Relaxed structures: amorphous Zn43Ga40Sn17 oxide

A learned potential made each cell by melting and quenching, and DFT then relaxed it at 0 K.

A cell of the glass, with its volume free (Ga16O56Sn7Zn18), relaxed in r2SCAN+rVV10:
97
Lattice="10.6475 0 0 0 10.6475 0 0 0 10.6475" pbc="T T T"
Zn 8.239 3.005 0.229
O 4.179 2.99 0.543
O 1.588 0.78 0.784
O 8.334 1.027 0.798
O 10.368 9.279 0.821
Zn 10.634 4.314 0.872
O 2.389 8.694 1.103
O 3.385 6.254 1.229
Ga 4.158 8.029 1.24
Zn 3.124 1.649 1.284
Zn 9.538 7.381 1.346
O 5.068 9.875 1.299
O 6.946 3.077 1.92
O 9.436 3.308 1.913
O 0.443 5.918 1.901
O 8.317 6.006 2.117
Sn 1.183 9.953 2.116
Zn 5.103 3.309 2.196
O 5.393 7.332 2.528
Zn 2.18 5.438 2.599
Sn 8.441 1.644 2.725
O 8.382 8.613 2.695
Ga 5.308 0.122 2.873
Ga 7.95 4.349 2.917
O 4.267 1.65 2.959
O 10.031 0.453 3.206
O 3.721 4.326 3.17
Ga 4.758 5.819 3.457
Sn 7.252 7.155 3.482
O 0.453 8.504 3.513
O 7.036 0.435 3.557
Zn 10.368 6.304 3.611
O 2.002 0.189 3.69
O 6.503 5.231 3.838
Ga 9.504 9.407 3.905
O 8.354 3.016 4.255
O 4.924 9.828 4.395
O 1.446 3.013 4.458
O 1.42 5.952 4.534
Zn 0.607 1.326 4.581
Zn 3.415 2.559 4.559
O 8.885 6.586 4.714
O 4.206 6.474 5.032
Zn 1.575 7.806 5.123
Zn 3.149 10.321 5.11
O 6.667 8.034 5.199
Sn 6.748 10.12 5.439
O 8.769 9.896 5.523
Ga 1.655 4.465 5.575
Zn 7.398 2.994 5.909
Ga 4.811 7.974 5.96
O 3.36 3.982 6.148
O 2.964 8.657 6.103
O 3.539 1.21 6.172
O 0.083 8.172 6.329
O 0.082 0.908 6.411
Ga 9.117 7.201 6.402
O 6.614 1.205 6.542
Zn 4.887 5.145 6.484
O 6.643 4.47 6.897
O 5.544 9.47 6.952
O 0.726 4.211 7.193
Sn 10.069 9.851 7.32
Zn 2.742 2.668 7.485
O 8.761 2.866 7.473
O 4.687 6.89 7.488
Ga 10.534 2.414 7.574
O 9.271 5.842 7.643
Sn 4.794 0.535 7.718
O 8.507 8.454 7.685
Zn 2.65 8.537 8.04
Ga 7.924 4.511 8.317
Zn 7.62 1.445 8.398
O 4.412 2.379 8.359
O 1.329 2.04 8.616
O 0.876 9.443 8.702
O 9.244 0.346 8.83
Sn 0.233 5.416 8.838
O 3.452 10.165 8.816
O 1.954 6.783 9.039
Ga 5.458 6.605 9.076
O 6.172 0.392 9.26
O 7.201 6.118 9.28
Ga 8.395 7.504 9.265
Zn 1.826 0.409 9.474
O 6.958 3.202 9.454
O 4.494 5.071 9.478
Ga 5.139 3.316 9.696
O 9.45 4.222 9.732
O 10.021 6.999 10.041
O 1.435 4.477 10.227
O 5.038 8.009 10.194
Ga 2.897 5.572 10.252
Zn 1.053 8.198 10.264
Ga 6.024 9.604 10.349
O 7.79 8.887 10.421
Ga 9.075 10.277 10.555

A cell of the glass, with its volume free (Ga18O59Sn7Zn18), relaxed in r2SCAN+rVV10:
102
Lattice="10.757 0 0 0 10.757 0 0 0 10.757" pbc="T T T"
O 3.177 3.743 0.112
O 1.969 0.712 0.237
Zn 1.536 4.936 0.299
Sn 7.68 1.736 0.353
O 0.231 3.38 0.421
O 10.257 9.633 0.502
Zn 0.084 0.787 0.842
O 10.482 6.518 0.84
O 8.092 7.521 0.852
Zn 2.82 2.153 1.056
O 5.486 8.319 1.15
O 2.32 8.625 1.101
Ga 5.257 10.099 1.063
O 7.013 0.02 1.207
O 5.517 5.452 1.21
O 6.294 2.92 1.327
Zn 8.395 9.448 1.322
Zn 3.971 4.528 1.837
Ga 9.969 3.59 1.935
O 4.085 0.27 2.086
O 8.773 2.132 2.115
O 2.309 5.614 2.064
Zn 2.27 10.264 2.063
O 8.583 4.817 2.163
Sn 9.208 6.782 2.4
Zn 5.92 6.892 2.422
Zn 2.949 7.495 2.469
O 0.742 0.603 2.739
O 3.237 2.763 2.862
O 9.207 8.86 3.01
Sn 7.229 3.146 3.142
O 0.409 3.725 3.322
Ga 4.307 1.388 3.549
Ga 1.315 5.293 3.55
O 4.36 6.808 3.548
O 7.578 6.846 3.676
O 1.999 8.903 3.72
Zn 0.129 9.738 3.677
O 10.711 6.592 3.775
Zn 1.404 2.137 3.865
O 6.081 1.665 3.992
O 5.99 4.427 4.199
Zn 7.734 8.817 4.253
O 8.455 3.586 4.729
O 6.155 9.747 4.744
O 3.567 0.433 4.927
O 2.181 5.678 5.113
Sn 7.521 5.407 5.151
Ga 2.95 9.468 5.163
Ga 3.991 6.401 5.288
Ga 10.647 7.182 5.55
O 10.442 9.047 5.464
Ga 6.526 0.726 5.635
O 8.425 0.669 5.647
O 0.748 1.868 5.676
O 3.248 2.811 5.665
Zn 5.031 3.455 5.722
Zn 9.615 2.26 5.839
O 9.345 5.908 6.05
O 6.092 6.631 5.954
O 3.936 8.158 5.995
O 7.925 8.526 6.35
Ga 2.425 1.293 6.442
Zn 2.271 4.252 6.426
Ga 9.094 9.922 6.428
Sn 5.88 8.604 6.484
O 2.028 10.184 6.605
O 6.256 2.308 6.652
O 4.244 5.147 6.736
O 0.925 7.341 7.057
O 7.292 4.736 7.211
O 5.74 10.475 7.179
Ga 9.152 4.841 7.545
Ga 0.878 9.144 7.557
O 9.155 2.971 7.694
O 10.127 10.28 7.901
Sn 5.726 5.809 7.996
Ga 7.075 2.933 8.201
O 1.64 4.079 8.176
O 2.985 1.447 8.275
Zn 1.109 5.918 8.355
O 5.491 7.751 8.369
Zn 3.278 3.295 9.005
Ga 6.094 10.588 8.95
O 5.445 4.083 9.077
O 9.957 5.315 9.079
O 1.722 9.338 9.202
O 6.683 1.494 9.348
O 9.973 8.021 9.314
Ga 2.828 0.045 9.487
Zn 10.014 3.091 9.523
O 7.498 9.487 9.5
Ga 9.344 9.891 9.55
O 7.181 6.094 9.654
O 1.887 6.494 9.971
O 4.603 10.386 10.046
O 7.968 3.533 10.07
Ga 9.036 6.613 10.135
O 9.412 1.086 10.233
Zn 6.394 7.858 10.251
Sn 0.883 8.082 10.638
Ga 6.463 4.52 10.733

A cell of the glass, with its volume free (Ga16O56Sn7Zn18), relaxed in r2SCAN+rVV10:
97
Lattice="10.7774 0 0 0 10.7774 0 0 0 10.7774" pbc="T T T"
Zn 4.202 5.925 0.344
Zn 9.581 1.307 0.45
O 4.903 3.751 0.634
Zn 7.675 9.244 0.647
O 8.778 7.535 0.823
O 0.407 0.382 1.118
Zn 0.03 9.219 1.16
O 0.464 3.519 1.267
Ga 7.512 6.266 1.287
O 8.077 4.507 1.405
Ga 6.768 3.042 1.511
O 3.2 1.831 1.596
O 4.04 9.694 1.876
O 8.555 2.043 1.962
Zn 1.277 1.91 2.092
O 4.594 6.499 2.109
Zn 3.936 3.855 2.32
O 6.06 1.425 2.378
Zn 9.611 3.724 2.415
Ga 4.379 0.611 2.458
O 7.526 9.846 2.463
Ga 4.068 8.113 2.824
O 0.095 8.646 2.903
O 7.297 6.921 2.98
O 5.863 3.852 3.132
Ga 7.871 0.774 3.153
O 10.133 5.388 3.418
Zn 5.859 5.775 3.575
O 0.249 2.539 3.666
O 2.822 4.299 3.68
O 2.527 7.594 3.676
Zn 0.953 4.385 3.843
Sn 9.861 7.268 3.841
Ga 6.991 8.738 3.823
O 4.171 1.207 4.242
O 5.218 8.494 4.219
O 9.239 0.109 4.364
Ga 5.677 2.424 4.355
O 1.466 0.031 4.616
Zn 3.09 5.985 4.628
Ga 1.665 8.919 4.633
Ga 10.735 1.098 4.741
O 7.387 1.821 4.707
O 8.38 8.082 4.879
O 4.938 5.964 5.207
O 6.729 10.066 5.338
O 0.341 7.844 5.387
Ga 3.046 0.546 5.673
O 1.356 5.196 5.667
O 3.15 9.367 5.823
Ga 5.084 9.355 5.996
Sn 8.146 0.492 6.132
O 5.338 3.141 6.058
O 9.957 1.577 6.432
O 2.032 1.999 6.53
Ga 5.194 4.915 6.649
Ga 0.35 6.443 6.643
Ga 2.166 3.86 6.702
O 9.324 6.24 6.662
O 4.528 0.331 6.875
Sn 8.205 7.866 6.861
O 6.159 8.166 7.173
O 8.925 9.702 7.216
O 3.484 4.903 7.329
Ga 5.433 1.825 7.382
O 7.161 1.255 7.747
Sn 0.418 1.865 7.979
O 6.287 5.454 8.016
O 0.847 3.858 8.053
O 1.252 7.048 8.105
O 0.575 0.005 8.594
O 4.8 2.908 8.73
Zn 2.825 6.084 8.679
O 8.206 7.529 8.869
Zn 1.6 8.723 8.873
Zn 9.605 9.943 8.994
Sn 6.108 7.284 9.074
Zn 6.092 4.219 9.522
O 4.165 7.138 9.53
Zn 6.929 0.9 9.711
O 10.116 2.495 9.683
O 2.043 2.173 9.797
O 10.057 5.302 9.999
Ga 9.625 7.075 10.005
O 2.704 9.661 10.004
O 10.696 8.589 10.09
Zn 8.744 3.92 10.246
Sn 0.888 3.995 10.171
O 2.558 5.027 10.347
O 6.178 8.858 10.309
Zn 1.57 0.311 10.36
O 5.125 0.681 10.442
Sn 3.949 2.254 10.421
O 7.198 2.805 10.373
O 8.486 10.706 10.367
O 6.39 5.942 10.622
Zn 4.453 9.569 10.624

A cell of the glass, with its volume free (Ga16O55Sn7Zn17), relaxed in r2SCAN+rVV10:
95
Lattice="10.4311 0 0 0 10.4311 0 0 0 10.4311" pbc="T T T"
O 8.304 3.191 0.153
O 4.689 9.035 0.439
Ga 3.229 10.134 0.539
O 6.819 0.741 0.645
Zn 0.499 8.215 0.59
O 4.461 6.286 0.724
O 5.487 3.274 1.043
Sn 10.038 3.621 1.04
Ga 2.639 5.646 1.032
O 1.258 2.259 1.112
Zn 0.076 0.569 1.428
O 7.058 7.137 1.403
Zn 7.472 2.087 1.811
O 1.024 4.958 1.831
Sn 5.185 7.845 1.953
O 0.552 9.274 2.179
O 3.045 0.109 2.295
O 9.426 1.935 2.354
O 8.947 4.66 2.371
Zn 2.116 3.175 2.674
O 3.513 4.762 2.672
O 3.314 7.542 2.848
Ga 5.015 3.418 2.867
Sn 7.603 6.014 3.074
O 9.396 7.039 3.14
O 5.618 9.483 3.135
Ga 4.489 0.643 3.397
O 6.111 1.712 3.354
Ga 0.009 5.305 3.539
Zn 2.352 9.185 3.527
O 6.356 4.449 3.594
Ga 9.941 8.686 3.597
O 3.614 2.373 3.655
O 5.976 7.059 3.779
O 0.682 3.518 4.002
Ga 10.017 2.02 4.223
Sn 3.354 6.031 4.253
Zn 7.401 0.528 4.428
O 9.177 10.133 4.395
O 1.368 6.113 4.572
O 8.664 5.232 4.797
O 0.955 8.79 4.837
Ga 5.329 8.673 4.863
O 3.851 10.042 4.904
Zn 7.422 3.596 4.96
O 8.423 2.071 5.091
O 1 1.217 5.243
Zn 2.35 2.902 5.393
O 3.643 4.565 5.613
O 4.073 7.366 5.595
O 6.522 9.824 5.84
Ga 0.121 10.131 5.938
Zn 0.725 7.253 6.045
O 9.257 7.675 6.27
Zn 2.879 0.361 6.428
Sn 8.151 6.06 6.524
O 4.092 1.938 6.636
O 6.61 7.272 6.73
Zn 5.547 0.737 6.842
O 1.336 3.758 6.849
O 6.909 4.341 6.777
Zn 4.985 3.71 6.901
Zn 7.959 8.993 7.107
Ga 4.892 6.935 7.237
Zn 2.556 5.1 7.315
O 1.601 9.702 7.306
O 9.497 10.198 7.456
O 1.408 6.643 7.74
O 8.925 2.424 7.935
Ga 0.184 3.034 8.015
O 9.177 5.305 8.058
O 4.371 5.377 8.106
O 4.234 8.392 8.102
O 6.206 0.509 8.594
O 1.296 1.699 8.726
Sn 7.797 3.822 8.703
Zn 2.441 8.112 8.681
Ga 0.521 10.403 8.749
O 5.807 3.164 8.894
O 7.445 8.566 9.106
Ga 0.317 5.981 9.17
Zn 5.594 9.152 9.179
O 6.894 5.536 9.52
Zn 7.989 0.089 9.646
O 0.42 4.14 9.623
Ga 2.343 2.502 10.02
Sn 5.074 4.743 10.045
O 1.811 9.493 9.99
O 3.763 1.29 10.133
Ga 5.599 1.659 10.063
Ga 7.803 7.077 10.119
O 3.105 4.169 10.219
O 9.614 6.994 10.239
O 9.782 10.338 10.202
O 1.762 6.799 10.293

A cell of the glass, with its volume free (Ga16O56Sn7Zn18), relaxed in r2SCAN+rVV10:
97
Lattice="10.6025 0 0 0 10.6025 0 0 0 10.6025" pbc="T T T"
O 8.009 4.892 0.341
Zn 9.97 4.993 0.294
O 8.133 7.683 0.508
O 1.594 9.269 0.528
Sn 10.223 8.286 0.582
O 3.704 1.255 0.8
O 2.531 3.902 1.206
O 5.604 3.217 1.292
O 0.544 1.657 1.432
Zn 3.064 5.708 1.494
Ga 7.401 9.576 1.521
Ga 7.547 6.245 1.551
O 9.302 9.798 1.711
O 5.757 5.998 1.898
Zn 5.237 1.356 1.958
O 0.496 7.277 2.092
O 6.924 0.592 2.343
Ga 1.224 3.211 2.254
O 10.34 4.375 2.275
O 3.411 7.443 2.304
Zn 1.948 8.636 2.475
Ga 10.354 0.467 2.599
O 6.715 8.43 2.813
Zn 5.615 4.298 2.921
Ga 5.155 7.453 2.895
O 8.493 6.085 3.086
Ga 10.439 6.08 3.388
O 0.958 9.961 3.48
Zn 8.959 3.642 3.596
O 3.86 4.723 3.672
O 9.49 1.659 3.829
O 4.811 2.114 3.8
O 1.575 2.489 3.933
Zn 7.807 0.372 3.992
O 7.095 3.76 4.227
Zn 8.156 7.769 4.171
O 1.369 5.39 4.329
Sn 3.306 2.995 4.706
O 4.818 7.153 4.683
O 10.015 7.259 4.759
O 8.929 9.685 4.753
Ga 6.279 2.316 4.981
Sn 3.092 6.126 5.06
Sn 0.22 8.997 5.156
Zn 0.286 1.672 5.264
O 9.472 4.563 5.297
O 2.089 8.07 5.272
O 6.408 0.504 5.383
O 7.373 7.809 5.928
Zn 0.668 4.669 6.053
O 3.228 1.463 6.19
O 3.168 4.336 6.175
O 0.8 0.057 6.251
Sn 7.898 4.945 6.438
Ga 4.89 0.578 6.574
O 5.529 2.604 6.64
Sn 5.593 7.451 6.617
Zn 8.096 9.503 6.592
O 6.006 5.436 6.701
O 4.518 9.334 6.667
O 0.737 2.794 6.843
Ga 2.881 8.496 6.881
O 3.699 6.807 7.029
O 9.986 8.679 7.113
O 8.056 3.139 7.296
Zn 4.657 4.231 7.593
O 1.119 5.747 7.557
Ga 2.321 2.165 7.661
O 7.633 0.237 7.843
O 8.604 5.965 8.003
Zn 10.309 6.956 8.002
Zn 9.764 3.025 8.104
Ga 6.661 2.078 8.186
Sn 0.387 10.136 8.18
O 1.848 8.751 8.345
O 5.161 0.742 8.438
O 6.224 8.028 8.489
O 10.01 1.205 8.847
O 2.991 3.496 8.777
O 1.95 0.841 9.035
Ga 1.772 4.959 9.084
O 5.661 3.539 9.172
Ga 5.636 9.681 9.161
Zn 7.733 7.105 9.261
Ga 8.405 0.318 9.532
O 0.291 3.822 9.623
O 9.697 9.462 9.631
O 7.746 2.066 9.86
Zn 2.703 7.849 9.932
O 10.526 6.689 10.008
O 2.832 6.021 10.147
O 4.098 9.205 10.072
Zn 0.623 1.973 10.196
O 6.961 10.048 10.413
Ga 2.901 10.544 10.473
Zn 3.947 3.063 10.569
Ga 6.862 3.503 10.594

A cell of the glass, with its volume free (Ga18O59Sn7Zn18), relaxed in r2SCAN+rVV10:
102
Lattice="10.8331 0 0 0 10.8331 0 0 0 10.8331" pbc="T T T"
Zn 1.877 2.911 0.209
Zn 3.407 5.683 0.187
O 0.329 6.303 0.176
O 8.11 6.895 0.333
Ga 6.74 5.732 0.394
O 0.144 9.443 0.435
O 9.868 3.764 0.565
O 5.036 9.467 0.625
Ga 1.201 7.834 0.737
Ga 1.533 10.683 0.673
O 0.848 1.495 1.03
O 5.178 6.554 0.957
O 8.305 9.715 1.118
O 7.703 1.681 1.321
O 2.74 7.061 1.358
Ga 0.088 5.073 1.517
Zn 5.67 2.107 1.557
O 6.863 4.344 1.599
O 1.713 4.253 1.773
Sn 8.592 3.358 2.121
Ga 9.68 9.124 2.14
O 2.386 9.813 2.098
Ga 4.231 9.803 2.242
Zn 7.314 10.786 2.292
O 4.489 3.242 2.523
Ga 4.179 6.889 2.515
O 0.27 7.874 2.518
O 5.342 0.387 2.634
Ga 0.531 1.427 2.835
O 9.575 5.087 2.771
O 10.729 10.518 3.079
Ga 2.808 3.874 3.232
O 9.96 2.443 3.413
O 2.203 1.971 3.469
Sn 5.877 4.34 3.51
O 4.547 8.418 3.504
O 4.072 5.442 3.625
O 7.301 2.924 3.683
O 8.78 8.459 3.724
O 6.956 6.065 3.948
Zn 9.014 6.535 3.925
Sn 1.09 9.071 3.953
O 7.633 0.131 4.195
Zn 5.748 0.542 4.562
Zn 8.512 1.848 4.784
O 1.698 4.317 4.772
O 2.164 7.48 4.753
O 2.645 10.11 4.779
O 4.513 2.004 5.062
Zn 0.009 3.373 5.061
Ga 8.694 9.685 5.142
Sn 2.692 1.231 5.298
Ga 1.302 5.982 5.538
O 10.293 6.065 5.457
Sn 3.882 8.51 5.499
O 10.646 9.398 5.548
O 5.83 4.287 5.605
O 0.752 1.537 5.661
Ga 6.329 6.096 5.658
O 5.143 10.052 5.898
O 9.182 3.295 6.085
O 9.012 0.504 6.316
O 4.939 7.034 6.398
Ga 10.781 0.157 6.565
Ga 5.216 2.822 6.561
O 7.588 9.088 6.582
Zn 9.298 5.099 6.834
O 7.604 6.155 6.983
O 3.097 1.09 7.235
O 6.461 1.539 7.152
O 2.72 8.689 7.174
O 1.861 5.77 7.342
Zn 8.396 2.074 7.405
Sn 6.258 10.348 7.588
Ga 7.919 7.761 7.804
O 4.313 3.661 7.912
O 0.624 10.609 8.216
Zn 2.398 4.066 8.296
Zn 5.505 6.171 8.296
Ga 2.394 7.235 8.312
Sn 2.638 10.37 8.365
O 9.626 4.961 8.695
O 4.616 9.959 8.719
O 9.301 8.058 8.938
O 6.441 7.845 8.956
O 8.978 2.069 9.172
O 1.073 3.145 9.269
O 3.852 6.657 9.281
Zn 10.711 9.218 9.291
O 7.294 10.43 9.301
Ga 10.124 3.426 9.549
Ga 5.027 3.471 9.64
O 6.221 4.878 9.623
O 1.722 8.379 9.609
Zn 9.513 6.346 9.967
O 2.758 0.327 10.223
Zn 4.834 8.104 10.181
Zn 7.743 1.184 10.294
Zn 4.786 0.2 10.366
O 5.63 1.906 10.398
O 3.423 3.915 10.416
Zn 7.686 8.733 10.419
